Relaxed point defects in AgAu3Sc4O8 (R-3m)

Each is one defect in a periodic cell, named by the atoms that it adds and removes. Nearby atoms may have rearranged, and its site needn't be the most stable one. Unless it was free, the lattice is the bulk crystal's, which may come from another functional.

O in place of one Ag atom (Ag3Au12O33Sc16, charge -3), loosely relaxed in r2SCAN:
64
Lattice="-6.4484 -3.723 6.128 0 7.446 6.128 -6.4484 3.723 -6.128" pbc="T T T"
O -6.451 3.675 -4.009
Sc -6.449 1.876 -3.072
Sc -8.026 4.613 -3.134
Sc -4.876 4.613 -3.134
Sc -6.451 7.42 -2.987
O -8.079 2.755 -2.073
O -4.822 2.755 -2.072
O -6.452 5.559 -2.014
Au -8.041 2.768 -0.022
Au -4.855 2.767 -0.022
Au -11.048 2.898 0.046
Au -1.853 2.898 0.046
Ag -9.659 5.499 -0.029
Ag -3.24 5.494 -0.027
Au -6.45 5.551 0.025
Au -8.071 8.326 -0.009
Au -4.83 8.327 -0.008
O -9.703 -0.006 1.964
O -3.198 -0.007 1.963
O -8.004 2.78 2.036
O -4.896 2.779 2.036
O -8.032 8.32 2.023
O -4.865 8.32 2.024
O -11.314 2.802 2.079
O -1.586 2.802 2.079
O -6.449 5.541 2.068
O -9.626 5.576 2.098
O -3.274 5.576 2.1
O -6.452 -0.101 2.228
Sc -8.071 0.883 3.045
Sc -4.832 0.882 3.042
Sc -9.675 3.688 2.988
Sc -3.225 3.688 2.989
Sc -6.45 3.692 3.117
Sc -8.061 6.493 3.114
Sc -4.839 6.493 3.114
Sc -6.45 -1.95 3.681
O -9.691 1.855 3.982
O -3.212 1.854 3.982
O -8.336 -0.851 4.093
O -4.565 -0.851 4.092
O -6.451 1.843 4.091
O -11.257 4.609 4.092
O -8.057 4.614 4.127
O -4.844 4.614 4.127
O -1.645 4.609 4.091
O -6.451 7.419 4.091
O -9.673 7.454 4.057
O -3.229 7.456 4.056
O -6.451 -1.98 5.57
Au -6.45 1.787 6.116
Au -9.674 7.451 6.075
Au -3.226 7.45 6.076
Au -8.044 4.63 6.182
Au -4.854 4.629 6.182
Ag -6.451 7.349 6.23
O -6.449 1.728 8.13
O -8.051 4.641 8.222
O -4.848 4.64 8.221
Sc -9.673 5.568 9.084
Sc -3.227 5.567 9.083
Sc -8.032 2.769 9.167
Sc -4.868 2.768 9.169
O -6.451 3.437 10.118

O in place of one Ag atom (Ag3Au12O33Sc16, charge -2, atomic moments summing to 0.9 μB), relaxed in r2SCAN:
64
Lattice="-6.4484 -3.723 6.128 0 7.446 6.128 -6.4484 3.723 -6.128" pbc="T T T"
O -6.451 3.675 -4.011
Sc -6.45 1.865 -3.07
Sc -8.025 4.604 -3.124
Sc -4.877 4.603 -3.123
O -8.077 2.744 -2.065
O -4.825 2.744 -2.064
O -6.452 5.586 -2.046
Au -10.918 2.82 0.008
Au -8.019 2.77 -0.016
Au -4.879 2.768 -0.016
Au -1.982 2.821 0.009
Ag -9.656 5.548 0.002
Ag -3.243 5.548 0.003
Au -6.448 5.56 -0.001
Au -8.052 8.307 -0.02
Au -4.849 8.308 -0.021
O -9.696 -0.012 1.969
O -3.204 -0.012 1.969
O -11.259 2.781 2.044
O -8.025 2.769 2.038
O -4.874 2.769 2.039
O -1.641 2.782 2.044
O -6.45 5.526 2.046
O -8.021 8.306 2.01
O -4.877 8.305 2.011
O -9.653 5.552 2.113
O -3.247 5.552 2.114
O -6.451 -0.121 2.24
Sc -8.077 0.878 3.052
Sc -4.824 0.877 3.051
Sc -9.675 3.686 3.069
Sc -6.45 3.681 3.095
Sc -3.225 3.685 3.068
Sc -8.056 6.479 3.098
Sc -4.844 6.479 3.099
Sc -6.45 -1.9 3.617
O -9.683 1.83 4.021
O -3.22 1.83 4.021
O -8.347 -0.902 4.079
O -4.555 -0.902 4.078
O -6.451 1.839 4.092
O -11.3 4.596 4.08
O -8.046 4.61 4.13
O -4.855 4.61 4.129
O -1.602 4.596 4.08
O -9.658 7.447 4.057
O -6.451 7.406 4.082
O -3.244 7.448 4.056
O -6.45 -1.575 5.605
Au -6.449 1.833 6.12
Au -9.652 7.43 6.078
Au -3.25 7.43 6.078
Au -8.038 4.629 6.185
Au -4.86 4.628 6.184
Ag -6.451 7.322 6.226
O -6.449 1.789 8.14
O -8.038 4.636 8.224
O -4.86 4.636 8.222
Sc -9.69 5.544 9.045
Sc -3.21 5.544 9.045
Sc -6.451 -0.035 9.155
Sc -8.025 2.783 9.216
Sc -4.875 2.783 9.216
O -6.451 3.541 10.184

O in place of one Sc atom (Ag4Au12O33Sc15, charge -3), loosely relaxed in r2SCAN:
64
Lattice="-6.4484 -3.723 6.128 0 7.446 6.128 -6.4484 3.723 -6.128" pbc="T T T"
O -6.481 3.707 -4.064
Sc -9.685 1.855 -3.003
O -8.056 2.795 -2.061
O -4.875 2.787 -2.136
O -6.471 5.556 -2.132
Au -4.79 2.689 -0.12
Au -6.507 5.678 -0.119
Au -8.104 2.767 -0.031
Au -1.635 2.776 -0.025
Ag -3.236 5.58 -0.022
Au -4.865 8.364 -0.025
O -4.589 2.503 1.827
O -6.57 5.944 1.829
O -8.24 2.691 1.949
O -3.232 -0.079 2.039
O -9.687 -0.032 2.021
O -11.321 2.796 2.023
O -1.62 2.789 2.006
O -8.136 8.407 2.039
O -4.842 8.369 2.008
O -6.475 -0.049 2.077
O -9.729 5.587 2.08
O -3.201 5.596 2.062
Sc -3.364 3.683 2.95
Sc -11.289 0.929 3.004
Sc -1.66 0.924 3.016
Sc -8.033 1.008 3.046
Sc -9.596 3.71 3.046
Sc -0.028 3.711 3.024
Sc -4.934 6.416 2.962
Sc -6.481 9.27 3.009
Sc -3.248 9.292 3.023
Sc -6.492 -1.849 3.129
Sc -4.907 0.975 3.068
Sc -8.055 6.428 3.068
Sc -11.298 6.474 3.127
Sc -1.657 6.489 3.124
O -5.291 4.406 3.461
O -9.714 1.838 4.026
O -3.238 1.867 4.026
O -6.451 7.434 4.026
O -8.131 -0.951 4.073
O -4.842 -0.946 4.102
O -11.341 4.608 4.073
O -1.585 4.61 4.071
O -9.69 7.45 4.102
O -3.251 7.492 4.074
O -6.477 1.616 4.179
O -8.288 4.749 4.178
O -4.295 4.949 4.433
Au -4.858 -0.94 6.128
Ag -3.247 1.86 6.116
Au -1.615 4.652 6.116
Au -9.689 7.429 6.127
Ag -6.458 7.424 6.115
Au -3.223 7.441 6.121
Ag -0.043 7.423 6.131
Au -6.465 1.803 6.158
Au -8.109 4.661 6.157
Au -4.735 4.705 6.34
O -6.467 1.875 8.192
O -8.058 4.631 8.193
O -4.887 4.627 8.31
O -6.486 3.703 10.196

O in place of one Sc atom (Ag4Au12O33Sc15, charge -5), relaxed in r2SCAN:
64
Lattice="-6.4484 -3.723 6.128 0 7.446 6.128 -6.4484 3.723 -6.128" pbc="T T T"
O -6.452 3.61 -3.913
Sc -4.917 4.671 -3.036
Sc -6.482 1.868 -2.867
Sc -8.121 4.637 -2.918
O -4.769 2.783 -2.02
O -6.49 5.624 -2.008
O -8.161 2.72 -1.947
Au -1.552 2.481 -0.115
Au -9.695 0.005 0.035
Au -4.887 2.738 -0.005
Au -11.299 2.782 0.021
Au -6.49 5.608 0.008
Au -4.91 8.417 0.048
Ag -6.464 -0.04 0.078
Au -8.123 2.758 0.081
Ag -9.699 5.589 0.069
Au -7.986 8.443 0.053
Ag -6.513 11.083 0.079
O -1.281 2.198 1.823
O -1.851 4.613 1.77
O -3.493 6.497 1.783
O -5.077 2.667 1.972
O -6.503 5.569 2.039
O -3.259 -0.056 2.052
O -9.72 -0.01 2.052
O -11.319 2.801 2.053
O -8.105 2.779 2.103
O -8.098 8.368 2.1
O -5.048 8.52 2.079
O -6.496 -0.026 2.164
O -9.679 5.592 2.162
Sc -0.343 3.761 2.778
Sc -1.734 6.316 2.804
Sc -6.476 -1.904 3.144
Sc -8.105 0.914 3.126
Sc -4.815 0.988 3.075
Sc -9.746 3.716 3.113
Sc -6.374 3.722 3.09
Sc -8.078 6.494 3.075
Sc -4.861 6.504 3.099
Sc -11.32 6.486 3.292
O -8.176 -0.991 4.009
O -4.845 -0.968 4.113
O -9.734 1.84 4.067
O -6.484 1.862 4.109
O -8.086 4.627 4.093
O -6.527 7.427 4.116
O -9.643 7.478 4.142
O -3.257 7.48 4.119
O -3.281 1.634 4.157
O -11.27 4.607 4.158
O -5.013 4.755 4.159
O -1.362 4.821 4.216
Ag -9.372 1.393 6.137
Au -6.302 1.925 6.126
Au -8.049 4.657 6.113
Au -3.266 7.421 6.138
Au -4.868 4.694 6.167
O -6.132 1.974 8.13
O -7.986 4.685 8.131
O -4.834 4.638 8.218
Sc -9.711 5.453 9.017
Sc -3.266 5.57 9.164
O -6.486 3.731 10.208

O in place of one Sc atom (Ag4Au12O33Sc15, charge -4, atomic moments summing to 0.9 μB), loosely relaxed in r2SCAN:
64
Lattice="-6.4484 -3.723 6.128 0 7.446 6.128 -6.4484 3.723 -6.128" pbc="T T T"
O -6.425 3.618 -3.918
Sc -4.901 4.676 -3.001
Sc -6.483 1.861 -2.899
Sc -8.115 4.636 -2.949
O -8.147 2.725 -1.956
O -4.771 2.777 -2.009
O -6.499 5.643 -2.017
Au -1.533 2.497 -0.119
Au -9.705 0.01 0.031
Au -4.89 2.731 0.004
Au -11.28 2.774 0.03
Au -6.518 5.612 -0.003
Au -4.922 8.429 0.023
Au -8.123 2.762 0.079
Ag -9.701 5.542 0.068
Au -7.99 8.438 0.065
Ag -6.48 11.095 0.07
Ag -2.82 5.007 0.16
O -3.466 6.488 1.642
O -1.219 2.22 1.801
O -3.25 -0.058 2.022
O -5.082 2.672 1.974
O -6.516 5.563 2.022
O -9.72 0.018 2.055
O -6.488 -0.017 2.139
O -11.284 2.793 2.071
O -8.116 2.792 2.11
O -2.084 4.532 2.055
O -8.106 8.367 2.105
O -5.005 8.52 2.064
O -9.702 5.573 2.164
Sc -0.301 3.748 2.824
Sc -1.752 6.359 2.861
Sc -4.862 6.503 3.009
Sc -8.092 0.932 3.093
Sc -4.806 0.989 3.063
Sc -6.37 3.73 3.097
Sc -8.091 6.49 3.078
Sc -9.736 3.704 3.171
Sc -11.34 6.485 3.235
O -8.161 -0.965 4.021
O -4.851 -0.965 4.115
O -3.267 1.619 4.15
O -6.476 1.864 4.11
O -11.32 4.611 4.127
O -8.08 4.637 4.106
O -5.003 4.796 4.132
O -6.501 7.416 4.074
O -3.255 7.445 4.069
O -9.673 7.465 4.133
O -9.694 1.813 4.161
O -1.315 4.84 4.24
Au -6.346 1.92 6.12
Au -8.052 4.688 6.125
Au -4.864 4.698 6.137
Au -3.247 7.399 6.103
Ag -6.45 7.409 6.17
O -6.254 1.959 8.119
O -8.015 4.704 8.145
O -4.833 4.634 8.191
Sc -9.713 5.514 9.054
Sc -6.468 5.555 9.235
Sc -3.271 5.574 9.179
O -6.492 3.745 10.194

O in place of one Au atom (Ag4Au11O33Sc16, charge -1), loosely relaxed in r2SCAN:
64
Lattice="-6.4484 -3.723 6.128 0 7.446 6.128 -6.4484 3.723 -6.128" pbc="T T T"
O -6.454 3.714 -4.023
Sc -6.447 1.867 -3.021
Sc -8.041 4.67 -3.035
O -6.439 5.602 -2.051
O -8.088 2.81 -2.045
O -4.842 2.778 -2.022
Au -3.224 0.023 -0.017
Ag -0.069 0.023 0.013
Au -11.259 2.789 -0.023
Au -8.078 2.8 -0.006
Au -4.847 2.789 0.013
Au -6.445 5.57 -0.013
Au -4.862 8.276 0.022
O -3.227 0.045 2.023
O -11.28 2.794 2.009
O -8.045 2.811 2.032
O -1.617 2.798 2.037
O -6.417 5.551 2.032
O -8.051 8.388 2.033
O -9.669 -0.007 2.101
O -6.433 0.007 2.095
O -4.846 2.798 2.056
O -9.688 5.6 2.149
O -3.23 5.574 2.099
O -4.842 8.377 2.052
Sc -9.672 -1.806 3
Sc -11.235 0.908 3.005
Sc -8.109 0.906 3.008
Sc -8.02 6.496 3.006
Sc -4.85 0.942 3.1
Sc -9.682 3.726 3.076
Sc -6.45 3.708 3.089
Sc -3.221 3.725 3.083
Sc -4.816 6.525 3.086
Sc -11.24 6.54 3.282
O -9.667 1.887 4.037
O -6.439 7.431 4.035
O -8.049 -0.941 4.091
O -4.805 -0.94 4.071
O -6.46 1.871 4.11
O -3.224 1.869 4.058
O -11.324 4.546 4.109
O -4.844 4.646 4.112
O -8.041 4.664 4.081
O -1.597 4.652 4.079
O -3.215 7.467 4.077
O -9.474 7.599 4.085
O -10.388 6.986 5.083
Au -8.053 -0.929 6.124
Ag -9.674 1.869 6.128
Au -8.058 4.672 6.112
Au -1.607 4.652 6.117
Ag -6.377 7.433 6.129
Au -6.431 1.873 6.155
Ag -3.261 1.867 6.168
Au -4.841 4.641 6.157
O -8.072 4.672 8.139
O -6.409 1.873 8.197
O -4.829 4.639 8.199
Sc -6.435 0.005 9.149
Sc -3.225 5.637 9.098
Sc -8.048 2.805 9.157
Sc -6.454 5.581 9.193
O -6.534 3.756 10.17

O in place of one Au atom (Ag4Au11O33Sc16, charge -3), relaxed in r2SCAN:
64
Lattice="-6.4484 -3.723 6.128 0 7.446 6.128 -6.4484 3.723 -6.128" pbc="T T T"
O -6.61 3.582 -3.961
Sc -6.421 1.858 -2.959
Sc -8.013 4.627 -2.984
Sc -6.394 7.432 -2.996
O -4.801 2.751 -2.057
O -6.412 5.591 -2.077
O -8.104 2.743 -1.967
Ag -3.274 5.547 -0.082
Au -8.078 2.749 0.048
Au -4.819 2.793 -0.036
Au -6.407 5.564 -0.046
Au -8.045 8.349 0
O -11.248 0.835 0.474
O -3.198 -0.012 2.048
O -4.82 2.789 2.01
O -11.257 3.049 2.025
O -6.414 5.558 2.003
O -3.21 5.566 2.033
O -8.004 8.37 2.036
O -9.423 -0.16 2.111
O -6.405 0.005 2.097
O -8.028 2.786 2.064
O -1.55 2.778 2.065
O -9.637 5.558 2.117
O -4.802 8.377 2.08
Sc -11.19 0.881 2.348
Sc -6.429 3.71 3.03
Sc -3.189 3.706 3.01
Sc -4.809 6.508 3.034
Sc -9.631 -1.832 3.112
Sc -8.072 0.883 3.098
Sc -4.808 0.912 3.101
Sc -9.656 3.71 3.127
Sc -11.209 6.538 3.137
Sc -8.079 6.527 3.086
Sc -9.643 9.245 3.087
O -4.799 -0.939 4.023
O -9.678 1.851 3.954
O -3.207 1.895 4.025
O -9.62 7.453 4.003
O -6.412 1.9 4.091
O -7.988 4.645 4.098
O -4.81 4.632 4.056
O -1.613 4.646 4.082
O -6.413 7.381 4.06
O -3.196 7.391 4.095
O -7.954 -1 4.152
O -11.265 4.683 4.163
Au -4.777 -0.667 6.061
Ag -3.258 1.828 6.142
Au -6.415 1.859 6.14
Au -8.036 4.647 6.127
Au -4.815 4.641 6.095
Ag -0.274 7.265 6.09
Ag -6.362 7.433 6.145
Au -3.214 7.421 6.139
Au -7.983 -0.978 6.17
Au -11.253 4.676 6.186
O -4.804 4.649 8.126
O -6.413 1.832 8.182
O -8.055 4.636 8.154
Sc -8.02 2.778 9.143
Sc -6.413 5.565 9.149
O -6.45 3.713 10.081

O in place of one Au atom (Ag4Au11O33Sc16, charge -2, atomic moments summing to 0.9 μB), relaxed in r2SCAN:
64
Lattice="-6.4484 -3.723 6.128 0 7.446 6.128 -6.4484 3.723 -6.128" pbc="T T T"
O -6.571 3.577 -3.993
Sc -6.419 1.847 -2.964
Sc -8.014 4.617 -3.018
Sc -6.402 7.441 -2.987
O -4.804 2.792 -2.077
O -6.366 5.558 -2.112
O -8.087 2.754 -1.974
Au -6.388 5.546 -0.065
Ag -3.27 5.531 -0.075
Au -8.055 2.762 0.045
Au -4.817 2.797 -0.049
Au -1.569 2.752 0.036
Ag -9.662 5.565 0.001
Au -8.043 8.342 0.006
Au -4.808 8.383 0.05
O -11.361 0.999 0.495
O -3.192 -0.032 2.037
O -4.813 2.789 2
O -11.244 3.036 2.037
O -6.413 5.553 1.99
O -3.202 5.56 2.041
O -8.012 8.373 2.042
O -9.49 -0.123 2.089
O -6.412 -0.017 2.092
O -8.025 2.786 2.066
O -1.551 2.778 2.064
O -9.634 5.547 2.099
O -4.803 8.369 2.073
Sc -11.211 0.908 2.517
Sc -4.804 0.91 3.036
Sc -6.42 3.709 3.032
Sc -3.188 3.704 3.024
Sc -4.808 6.499 3.033
Sc -9.637 -1.827 3.083
Sc -8.078 0.878 3.069
Sc -9.641 3.72 3.15
Sc -11.209 6.534 3.111
Sc -8.073 6.526 3.078
Sc -9.644 9.24 3.115
O -9.695 1.84 3.953
O -3.207 1.867 4.022
O -9.628 7.438 4.007
O -7.981 -0.987 4.142
O -4.8 -0.917 4.073
O -6.397 1.876 4.084
O -7.98 4.644 4.102
O -4.808 4.628 4.065
O -1.605 4.642 4.087
O -6.411 7.38 4.053
O -3.195 7.405 4.087
O -11.265 4.681 4.155
Au -4.786 -0.672 6.115
Au -6.403 1.854 6.124
Au -8.027 4.64 6.131
Au -4.817 4.648 6.107
Ag -0.267 7.239 6.097
Ag -6.362 7.411 6.138
Au -3.217 7.412 6.126
O -4.81 4.665 8.143
O -6.414 1.824 8.162
O -8.044 4.641 8.157
Sc -8.025 2.781 9.141
Sc -6.414 5.561 9.189
O -6.445 3.696 10.102

Ag in place of one O atom (Ag5Au12O31Sc16, charge +1), loosely relaxed in r2SCAN:
64
Lattice="-6.4484 -3.723 6.128 0 7.446 6.128 -6.4484 3.723 -6.128" pbc="T T T"
O -6.479 3.688 -4.009
Sc -4.848 4.585 -3.114
Sc -6.466 1.862 -3.005
Sc -3.221 1.861 -3.016
O -6.385 5.627 -2.101
O -8.104 2.792 -2
O -4.827 2.825 -2.032
Ag -6.442 0.03 -0.001
Au -3.274 0.022 0.014
Au -8.111 2.817 0.039
Au -4.836 2.808 0.004
Ag -9.6 5.641 0.041
Au -6.408 5.592 -0.041
Ag -3.261 5.573 -0.02
Au -8.151 8.223 0.024
Au -4.842 8.367 0.021
Au -11.105 3.431 1.11
O -9.655 -0.043 2.043
O -3.209 0.018 2.04
O -4.845 2.778 2.031
O -1.602 2.806 2.042
O -6.446 5.582 2.001
O -6.482 0.052 2.079
O -8.055 2.836 2.085
O -3.219 5.594 2.087
O -8.074 8.382 2.051
O -4.834 8.408 2.055
O -9.639 5.605 2.167
Sc -6.419 3.723 3.024
Sc -3.252 3.716 3.029
Sc -4.839 6.52 3.036
Sc -3.256 -1.836 3.068
Sc -4.843 0.909 3.125
Sc -1.621 0.939 3.084
Sc -8.066 0.953 3.068
Sc -0.086 3.778 3.136
Sc -8.036 6.547 3.068
Sc -1.641 6.545 3.092
Sc -9.567 3.793 3.296
O -4.852 -0.944 3.986
O -9.749 1.873 3.987
O -6.43 7.446 4.043
O -8.052 -0.925 4.093
O -6.459 1.89 4.121
O -3.223 1.875 4.06
O -11.318 4.637 4.104
O -1.658 4.639 4.117
O -7.95 4.697 4.136
O -4.843 4.655 4.069
O -9.668 7.463 4.114
O -3.259 7.461 4.111
Ag -5.382 -2.213 5.779
Au -8.043 -0.923 6.127
Au -4.839 4.633 6.105
Au -9.588 7.372 6.142
Au -6.471 1.88 6.16
Au -8.041 4.654 6.159
Ag -0.428 6.883 6.172
O -4.822 4.618 8.14
O -6.505 1.898 8.207
O -8.108 4.656 8.18
Sc -6.441 5.614 9.093
Sc -4.846 2.803 9.201
O -6.458 3.746 10.189

Ag in place of one O atom (Ag5Au12O31Sc16, charge +3), loosely relaxed in r2SCAN:
64
Lattice="-6.4484 -3.723 6.128 0 7.446 6.128 -6.4484 3.723 -6.128" pbc="T T T"
O -6.377 3.768 -4
Sc -4.846 4.457 -2.697
O -4.846 2.61 -1.971
O -8.05 2.792 -2.017
O -6.436 5.613 -2.03
Au -10.614 3.608 -0.19
Ag -6.611 10.574 -0.054
Au -4.868 2.724 0.039
Au -8.006 2.797 0.024
Au -1.649 2.813 0.017
Au -6.438 5.595 0.026
Au -4.812 8.293 -0.036
Au -9.791 0.037 0.055
Ag -12.072 1.715 0.701
O -3.209 -0.009 2.037
O -8.042 2.821 2.048
O -4.873 2.791 2.047
O -4.841 8.355 2
O -9.786 0.004 2.096
O -6.507 -0.001 2.082
O -1.557 2.824 2.056
O -9.642 5.612 2.115
O -6.462 5.572 2.055
O -3.244 5.578 2.06
O -8.112 8.377 2.059
Sc -8.087 0.925 3.041
Sc -4.871 0.909 3.025
Sc -3.267 3.72 3.008
Sc -6.473 9.268 3.015
Sc -6.464 -1.867 3.103
Sc -3.267 -1.858 3.105
Sc -1.638 0.928 3.064
Sc -6.421 3.721 3.098
Sc -9.543 3.819 3.144
Sc -8.053 6.548 3.111
Sc -4.839 6.506 3.087
Sc -0.15 3.799 3.303
O -9.741 1.932 3.974
O -3.223 1.879 4.04
O -11.279 4.573 4.032
O -6.45 7.465 4.045
O -8.12 -0.926 4.112
O -4.879 -0.939 4.054
O -6.47 1.85 4.107
O -4.837 4.644 4.099
O -8.02 4.669 4.123
O -1.707 4.693 4.138
O -3.212 7.445 4.082
O -9.715 7.461 4.147
Au -6.407 1.77 6.142
Ag -9.667 1.938 6.096
Au -8.062 4.657 6.144
Au -4.865 4.668 6.135
Ag -6.492 7.43 6.128
Au -3.218 7.444 6.123
Ag -3.092 2.254 6.156
Au -1.717 4.632 6.168
O -6.446 1.748 8.177
O -8.073 4.669 8.158
O -4.84 4.654 8.167
Sc -8.083 2.81 9.116
Sc -9.672 5.541 9.149
Sc -4.854 2.799 9.163
O -6.471 3.684 10.129

Ag in place of one O atom (Ag5Au12O31Sc16, charge -1), loosely relaxed in r2SCAN:
64
Lattice="-6.4484 -3.723 6.128 0 7.446 6.128 -6.4484 3.723 -6.128" pbc="T T T"
Sc -6.451 7.399 -2.99
O -4.831 2.791 -2.152
O -8 2.765 -2.045
O -6.369 5.434 -2.044
Ag -0.939 1.478 -0.11
Au -4.752 2.77 -0.063
Au -9.627 0.005 0.036
Au -8.001 2.746 0.015
Au -6.421 5.477 0.003
Ag -3.493 5.988 0.037
Au -4.86 8.321 0.048
Ag -6.461 0.008 0.08
Au -8.04 8.352 0.073
Ag -6.096 10.659 0.777
O -4.817 2.738 2.017
O -11.309 2.827 2.021
O -6.426 5.546 2.044
O -3.219 -0.051 2.083
O -9.578 0.002 2.063
O -8.029 2.707 2.05
O -9.672 5.59 2.121
O -4.857 8.246 2.081
O -8.035 8.318 2.108
O -6.446 0.01 2.152
O -3.225 5.619 2.218
O -1.556 2.733 2.283
Sc -11.184 0.951 3.01
Sc -9.648 3.7 2.981
Sc -6.425 3.653 2.996
Sc -3.19 3.702 3.007
Sc -4.849 0.894 3.079
Sc -8.058 6.448 3.079
Sc -9.651 9.266 3.083
Sc -1.682 0.958 3.167
Sc -4.801 6.435 3.186
Sc -11.296 6.496 3.18
Sc -1.573 6.49 3.181
Sc -6.423 9.158 3.218
Sc -8.038 0.825 3.361
O -8.036 -1.163 3.903
O -9.736 1.915 3.981
O -4.812 -0.994 4.08
O -3.259 1.822 4.077
O -6.376 1.888 4.131
O -11.247 4.604 4.149
O -8.026 4.584 4.052
O -4.852 4.552 4.106
O -9.633 7.431 4.139
O -6.46 7.357 4.121
O -3.233 7.475 4.147
O -1.598 4.634 4.175
Au -4.831 -0.935 6.113
Au -8.037 4.565 6.078
Au -4.806 4.574 6.138
Au -8.49 0.104 6.178
Au -6.365 1.891 6.202
Ag -3.29 1.854 6.161
Au -3.283 7.407 6.173
O -8.063 4.511 8.095
O -4.744 4.591 8.171
O -6.409 1.812 8.268
Sc -9.636 5.541 9.086
Sc -6.44 5.51 9.09
O -6.421 3.728 10.206

Ag in place of one O atom (Ag5Au12O31Sc16, charge -3), loosely relaxed in r2SCAN:
64
Lattice="-6.4484 -3.723 6.128 0 7.446 6.128 -6.4484 3.723 -6.128" pbc="T T T"
Sc -6.415 7.428 -3.012
O -7.78 2.77 -2.729
O -4.943 2.835 -2.67
Sc -8.088 4.706 -2.74
O -6.281 5.526 -2.1
Au -3.372 2.825 -0.3
Au -5.948 2.827 -0.065
Au -8.516 3.167 -0.14
Au -9.528 0.094 0.009
Ag -6.412 0.069 0.026
Au -11.241 2.825 -0.013
Au -6.41 5.586 0.004
Ag -3.33 5.589 0.035
Au -8.003 8.308 -0.014
Au -3.177 -0.034 0.065
Ag -9.662 5.728 0.135
Ag -6.05 10.687 0.239
Ag -0.908 1.744 0.372
O -9.433 0.033 2.025
O -11.232 2.917 2.017
O -8.111 8.118 1.973
O -4.569 8.146 1.994
O -3.276 0.079 2.093
O -6.395 5.57 2.094
O -3.141 5.572 2.145
O -6.394 0.01 2.156
O -9.618 5.587 2.219
O -7.987 2.743 2.319
O -4.802 2.79 2.285
O -1.562 2.773 2.267
Sc -6.348 9.109 2.701
Sc -11.152 0.961 2.854
Sc -9.547 9.346 2.973
Sc -6.397 -1.856 3.143
Sc -9.61 -1.825 3.112
Sc -4.817 0.964 3.129
Sc -9.573 3.698 3.096
Sc -6.395 3.678 3.086
Sc -3.192 3.699 3.059
Sc -11.229 6.541 3.147
Sc -7.979 0.915 3.231
Sc -8 6.472 3.198
Sc -4.742 6.452 3.159
O -9.737 1.825 4.037
O -6.358 7.476 4.005
O -7.949 -0.984 4.138
O -4.732 -0.972 4.1
O -11.237 4.642 4.126
O -1.533 4.694 4.117
O -3.142 7.431 4.145
O -9.601 7.527 4.117
O -6.393 1.836 4.244
O -3.244 1.909 4.179
O -7.989 4.651 4.189
O -4.793 4.66 4.178
Au -11.114 4.517 6.124
Au -6.401 1.826 6.239
Au -7.976 4.671 6.203
Au -4.79 4.679 6.189
O -6.374 1.839 8.245
O -8.002 4.659 8.216
O -4.761 4.652 8.203
Sc -7.983 2.813 9.242
O -6.378 3.707 10.192

Ag in place of one O atom (Ag5Au12O31Sc16, charge +2, atomic moments summing to 0.8 μB), loosely relaxed in r2SCAN:
64
Lattice="-6.4484 -3.723 6.128 0 7.446 6.128 -6.4484 3.723 -6.128" pbc="T T T"
O -6.458 3.687 -3.996
Sc -6.477 1.84 -3.022
Sc -4.854 4.522 -3
O -6.391 5.629 -2.096
O -8.107 2.79 -1.993
O -4.829 2.762 -2.009
Ag -6.476 0.014 0.003
Au -3.26 0.01 0.015
Au -8.146 2.823 0.047
Au -4.841 2.787 0.018
Au -6.413 5.589 -0.034
Ag -9.526 5.777 0.02
Au -8.138 8.249 0.023
Au -4.84 8.338 0.008
Au -10.992 3.624 0.889
O -3.214 0.009 2.042
O -4.851 2.772 2.038
O -1.575 2.803 2.03
O -6.449 5.576 2.007
O -4.843 8.386 2.043
O -9.687 -0.036 2.055
O -6.488 0.049 2.08
O -8.064 2.834 2.085
O -9.651 5.596 2.15
O -3.216 5.593 2.081
O -8.083 8.377 2.05
Sc -6.415 3.72 3.035
Sc -3.25 3.712 3.006
Sc -3.263 -1.838 3.076
Sc -8.072 0.943 3.071
Sc -4.843 0.906 3.132
Sc -1.623 0.929 3.074
Sc -8.037 6.545 3.068
Sc -4.839 6.509 3.052
Sc -1.641 6.541 3.091
Sc -3.22 9.281 3.081
Sc -0.098 3.785 3.156
Sc -9.551 3.8 3.276
O -4.862 -0.951 4.003
O -9.756 1.885 3.982
O -3.214 1.882 4.047
O -8.066 -0.935 4.093
O -6.467 1.884 4.128
O -11.31 4.612 4.082
O -4.836 4.645 4.073
O -1.654 4.635 4.116
O -7.962 4.693 4.135
O -6.442 7.437 4.051
O -9.674 7.457 4.126
O -3.251 7.453 4.111
Ag -5.426 -2.168 5.834
Au -8.043 -0.941 6.125
Ag -9.697 1.884 6.106
Au -4.843 4.638 6.109
Au -6.464 1.886 6.166
Au -8.048 4.653 6.155
Ag -0.388 6.881 6.183
Au -9.645 7.397 6.155
O -4.827 4.613 8.143
O -6.488 1.879 8.21
O -8.1 4.644 8.174
Sc -6.444 5.61 9.093
Sc -4.848 2.809 9.224
O -6.454 3.746 10.202
